Relaxed structures: Im-3m Ta(110) on Cmcm Hf3AlN(001)

12 cells of Ta(110) on 5 of Hf3AlN(001), with [001] along [510]; the film is strained by +2.1% and −0.8% in the plane and −0.8% along its normal. The learned potential PET-MAD placed the film on the substrate, for up to three pairs of terminations. DFT then relaxed up to 6 Å on each side of the interface, with the rest of the substrate held and the rest of the film rigid, and the same atoms of each slab alone.

The interface (Al15Hf45N15Ta60), relaxed in r2SCAN+rVV10:
135
Lattice="-8.237 -5.6627 0 8.237 -5.6627 0 0 0 36" pbc="T T F"
Al -3.293 -8.538 6.556
Al 0.002 -8.538 6.556
Al 3.296 -8.538 6.556
Al -1.646 -2.876 6.556
Al 1.649 -2.876 6.556
Hf -4.944 -6.16 6.798
Hf -1.649 -6.16 6.798
Hf 1.646 -6.16 6.798
Hf 4.941 -6.16 6.798
Hf -0.001 -0.497 6.798
Hf -1.649 -9.866 8.522
Hf 1.646 -9.866 8.522
Hf -3.296 -4.203 8.522
Hf -0.001 -4.203 8.522
Hf 3.294 -4.203 8.522
N -4.943 -5.676 8.925
N -1.648 -5.676 8.925
N 1.647 -5.676 8.925
N 4.941 -5.676 8.925
N -0.001 -0.014 8.925
Hf -3.296 -7.131 9.261
Hf -0.001 -7.131 9.261
Hf 3.294 -7.131 9.261
Hf -1.648 -1.468 9.261
Hf 1.646 -1.468 9.261
Hf 0.001 -10.854 11.097
Al -1.646 -8.543 11.107
Al 1.649 -8.543 11.107
Hf -4.942 -5.191 11.097
Hf -1.647 -5.191 11.097
Hf 1.648 -5.191 11.097
Hf 4.943 -5.191 11.097
Al -3.294 -2.88 11.107
Al 0.001 -2.88 11.107
Al 3.296 -2.88 11.107
Hf -3.295 -7.118 12.934
Hf 0 -7.118 12.934
Hf 3.295 -7.118 12.934
Hf -1.647 -1.456 12.934
Hf 1.647 -1.456 12.934
N -4.942 -5.663 13.306
N -1.647 -5.663 13.306
N 1.647 -5.663 13.306
N 4.942 -5.663 13.306
N 0 0 13.306
Hf 0.003 -4.209 13.645
Hf -1.649 -9.871 13.657
Hf 1.643 -9.86 13.675
Hf -3.301 -4.194 13.678
Hf 3.297 -4.201 13.691
Al -3.251 -8.491 15.539
Al -0.039 -8.471 15.51
Al 3.275 -8.446 15.528
Hf -4.962 -6.119 15.516
Hf -1.646 -6.078 15.528
Hf 1.63 -6.119 15.515
Hf 4.951 -6.12 15.539
Al -1.604 -2.855 15.51
Hf 0.007 -0.458 15.507
Al 1.617 -2.85 15.563
Hf 1.581 -9.849 17.463
Hf -3.318 -4.126 17.465
Hf -1.583 -9.85 17.572
Hf -0.002 -4.257 17.643
Hf 3.367 -4.143 17.551
N 1.633 -5.683 17.672
N -4.997 -5.544 17.708
N 0.058 -0.058 17.734
N 5.024 -5.667 17.752
N -1.764 -5.629 17.757
Hf -1.588 -1.498 17.936
Hf -3.393 -7.074 17.994
Hf -0.13 -7.147 18.032
Hf 1.697 -1.492 18.04
Hf 3.264 -7.054 18.066
Ta 5.302 -5.509 20.021
Ta -5.02 -4.807 19.969
Ta -2.127 -5.481 20.058
Ta 0.116 -0.329 20.12
Ta 0.512 -8.986 20.235
Ta -2.25 -8.399 20.259
Ta 0.26 -3.148 20.343
Ta -2.536 -2.698 20.265
Ta 2.74 -4.529 20.36
Ta -5.086 -7.513 20.488
Ta 0.505 -6.169 20.54
Ta 3.049 -7.57 20.69
Ta -1.095 -10.12 22.491
Ta -6.539 -5.393 22.519
Ta -1.061 -7.282 22.625
Ta -3.759 -6.329 22.594
Ta -1.083 -4.415 22.589
Ta -3.791 -3.578 22.578
Ta 4.415 -3.514 22.582
Ta -1.096 -1.579 22.58
Ta 1.622 -8.274 22.739
Ta 4.427 -6.345 22.684
Ta 1.682 -5.362 22.727
Ta 1.652 -2.498 22.685
Ta 0.295 -9.159 24.899
Ta -2.451 -8.215 24.899
Ta -5.197 -7.271 24.899
Ta 3.04 -7.271 24.899
Ta 0.295 -6.327 24.899
Ta -2.451 -5.384 24.899
Ta 5.786 -5.384 24.899
Ta -5.197 -4.44 24.899
Ta 3.04 -4.44 24.899
Ta 0.295 -3.496 24.899
Ta -2.451 -2.552 24.899
Ta 0.295 -0.665 24.899
Ta -1.079 -10.102 27.249
Ta 1.666 -8.214 27.249
Ta -1.079 -7.271 27.249
Ta -3.825 -6.327 27.249
Ta 4.412 -6.327 27.249
Ta -6.571 -5.383 27.249
Ta 1.666 -5.383 27.249
Ta -1.079 -4.439 27.249
Ta -3.825 -3.495 27.249
Ta 4.412 -3.495 27.249
Ta 1.666 -2.552 27.249
Ta -1.079 -1.608 27.249
Ta 0.292 -9.161 29.434
Ta -2.454 -8.217 29.434
Ta -5.2 -7.273 29.434
Ta 3.037 -7.273 29.434
Ta 0.292 -6.329 29.434
Ta -2.454 -5.386 29.434
Ta 5.783 -5.386 29.434
Ta -5.2 -4.442 29.434
Ta 3.037 -4.442 29.434
Ta 0.292 -3.498 29.434
Ta -2.454 -2.554 29.434
Ta 0.292 -0.667 29.434

The strained slab of Im-3m Ta(110) alone (Ta60), relaxed in r2SCAN+rVV10:
60
Lattice="-8.237 -5.6627 0 8.237 -5.6627 0 0 0 22.4" pbc="T T F"
Ta 0.238 -9.203 6.685
Ta -2.508 -8.259 6.685
Ta -5.253 -7.316 6.685
Ta 2.984 -7.315 6.685
Ta 0.238 -6.372 6.685
Ta -2.507 -5.428 6.685
Ta 5.73 -5.428 6.685
Ta -5.253 -4.484 6.685
Ta 2.984 -4.484 6.685
Ta 0.238 -3.541 6.685
Ta -2.507 -2.597 6.685
Ta 0.239 -0.709 6.685
Ta -1.134 -10.147 8.902
Ta 1.611 -8.259 8.902
Ta -1.134 -7.316 8.902
Ta -3.88 -6.372 8.902
Ta 4.357 -6.372 8.902
Ta -6.626 -5.428 8.902
Ta 1.611 -5.428 8.902
Ta -1.134 -4.484 8.902
Ta -3.88 -3.541 8.902
Ta 4.357 -3.54 8.902
Ta 1.611 -2.597 8.902
Ta -1.134 -1.653 8.902
Ta 0.238 -9.203 11.201
Ta -2.507 -8.259 11.201
Ta -5.253 -7.315 11.201
Ta 2.984 -7.316 11.201
Ta 0.238 -6.372 11.201
Ta -2.507 -5.428 11.201
Ta 5.73 -5.428 11.201
Ta -5.253 -4.484 11.201
Ta 2.984 -4.484 11.201
Ta 0.238 -3.54 11.201
Ta -2.507 -2.597 11.201
Ta 0.238 -0.709 11.201
Ta -1.135 -10.146 13.551
Ta 1.61 -8.259 13.551
Ta -1.135 -7.315 13.551
Ta -3.881 -6.371 13.551
Ta 4.356 -6.371 13.551
Ta -6.627 -5.427 13.551
Ta 1.61 -5.427 13.551
Ta -1.136 -4.484 13.551
Ta -3.881 -3.54 13.551
Ta 4.356 -3.54 13.551
Ta 1.61 -2.596 13.551
Ta -1.135 -1.652 13.551
Ta 0.236 -9.205 15.736
Ta -2.51 -8.261 15.736
Ta -5.256 -7.317 15.736
Ta 2.981 -7.317 15.736
Ta 0.236 -6.374 15.736
Ta -2.51 -5.43 15.736
Ta 5.727 -5.43 15.736
Ta -5.256 -4.486 15.736
Ta 2.981 -4.486 15.736
Ta 0.236 -3.542 15.736
Ta -2.51 -2.599 15.736
Ta 0.236 -0.711 15.736

The interface (Al15Hf45N15Ta60), relaxed in r2SCAN+rVV10:
135
Lattice="-8.237 -5.6627 0 8.237 -5.6627 0 0 0 36" pbc="T T F"
Hf -3.292 -7.142 6.553
Hf 0.003 -7.142 6.553
Hf 3.298 -7.142 6.553
Hf -1.645 -1.48 6.553
Hf 1.65 -1.48 6.553
N -4.944 -5.727 6.713
N -1.65 -5.727 6.713
N 1.645 -5.727 6.713
N 4.94 -5.727 6.713
N -0.002 -0.064 6.713
Hf -1.65 -9.894 7.159
Hf 1.645 -9.894 7.159
Hf -3.297 -4.231 7.159
Hf -0.003 -4.231 7.159
Hf 3.292 -4.231 7.159
Al -3.288 -8.481 9.022
Al 0.007 -8.481 9.022
Al 3.301 -8.481 9.022
Hf -4.94 -6.126 9.042
Hf -1.645 -6.126 9.042
Hf 1.649 -6.126 9.042
Hf 4.944 -6.126 9.042
Al -1.641 -2.818 9.022
Al 1.654 -2.818 9.022
Hf 0.002 -0.463 9.042
Hf -1.648 -9.863 10.893
Hf 1.647 -9.863 10.893
Hf -3.295 -4.2 10.893
Hf -0.001 -4.2 10.893
Hf 3.294 -4.2 10.893
N -4.942 -5.663 11.244
N -1.647 -5.663 11.244
N 1.647 -5.663 11.244
N 4.942 -5.663 11.244
N 0 0 11.244
Hf -3.295 -7.118 11.616
Hf 0 -7.118 11.616
Hf 3.295 -7.118 11.616
Hf -1.647 -1.456 11.616
Hf 1.647 -1.456 11.616
Hf -0.019 -10.848 13.444
Al 1.63 -8.515 13.445
Al -1.664 -8.516 13.476
Hf -4.933 -5.17 13.463
Hf -1.646 -5.174 13.476
Hf 1.652 -5.192 13.456
Hf 4.94 -5.2 13.456
Al -3.277 -2.872 13.48
Al 0.002 -2.86 13.465
Al 3.305 -2.86 13.477
Hf 3.289 -7.175 15.348
Hf -3.29 -7.096 15.375
Hf -0.012 -7.125 15.35
Hf -1.638 -1.482 15.371
Hf 1.639 -1.47 15.359
N -4.939 -5.663 15.637
N 1.661 -5.691 15.638
N 8.205 -5.67 15.608
N 4.943 -5.696 15.651
N -1.647 -5.632 15.694
Hf 1.612 -9.87 15.922
Hf -1.702 -9.857 16.003
Hf 0.061 -4.211 15.986
Hf 3.314 -4.234 16.005
Hf -3.311 -4.157 16.132
Hf 4.857 -6.406 17.849
Hf -5.049 -6.17 17.845
Hf 1.71 -6.189 17.847
Al -3.339 -8.527 17.946
Hf -1.567 -6.02 17.918
Hf 0.008 -0.243 17.856
Al -0.086 -8.535 17.963
Al -1.199 -2.765 18.044
Al 1.775 -2.985 18.054
Al 2.889 -8.904 18.16
Ta -1.86 -9.259 20.127
Ta 3.464 -5.056 20.082
Ta 0.452 -4.436 20.069
Ta 0.891 -10.03 20.244
Ta -4.709 -7.985 20.291
Ta 0.631 -7.187 20.334
Ta 6.337 -6.361 20.33
Ta -2.263 -3.53 20.338
Ta 0.818 -1.563 20.273
Ta 3.488 -7.768 20.44
Ta -4.683 -5.12 20.453
Ta -2.105 -6.412 20.571
Ta 4.855 -4.334 22.539
Ta 2.054 -3.395 22.536
Ta 2.075 -9.025 22.608
Ta -0.643 -8.15 22.594
Ta -6.142 -6.244 22.625
Ta 2.105 -6.178 22.582
Ta -0.642 -5.267 22.626
Ta 7.616 -5.29 22.58
Ta -0.659 -2.463 22.587
Ta -3.42 -7.204 22.678
Ta 4.882 -7.111 22.658
Ta -3.4 -4.307 22.673
Ta 0.722 -9.992 24.892
Ta -2.024 -9.048 24.892
Ta 3.467 -8.104 24.892
Ta 0.722 -7.161 24.892
Ta -2.024 -6.217 24.892
Ta 6.213 -6.217 24.892
Ta -4.77 -5.273 24.892
Ta 3.467 -5.273 24.892
Ta 0.721 -4.329 24.892
Ta -2.024 -3.385 24.892
Ta 3.467 -2.442 24.892
Ta 0.722 -1.498 24.892
Ta 2.093 -9.047 27.241
Ta -0.652 -8.104 27.241
Ta -3.398 -7.16 27.241
Ta 4.839 -7.16 27.241
Ta -6.144 -6.216 27.241
Ta 2.093 -6.216 27.241
Ta -0.652 -5.272 27.241
Ta 7.585 -5.272 27.241
Ta -3.398 -4.329 27.241
Ta 4.839 -4.329 27.241
Ta 2.093 -3.385 27.241
Ta -0.652 -2.441 27.241
Ta 0.719 -9.994 29.426
Ta -2.027 -9.05 29.426
Ta 3.464 -8.106 29.426
Ta 0.719 -7.162 29.426
Ta -2.027 -6.219 29.426
Ta 6.21 -6.219 29.426
Ta -4.773 -5.275 29.426
Ta 3.464 -5.275 29.426
Ta 0.719 -4.331 29.426
Ta -2.027 -3.387 29.426
Ta 3.464 -2.443 29.426
Ta 0.719 -1.5 29.426
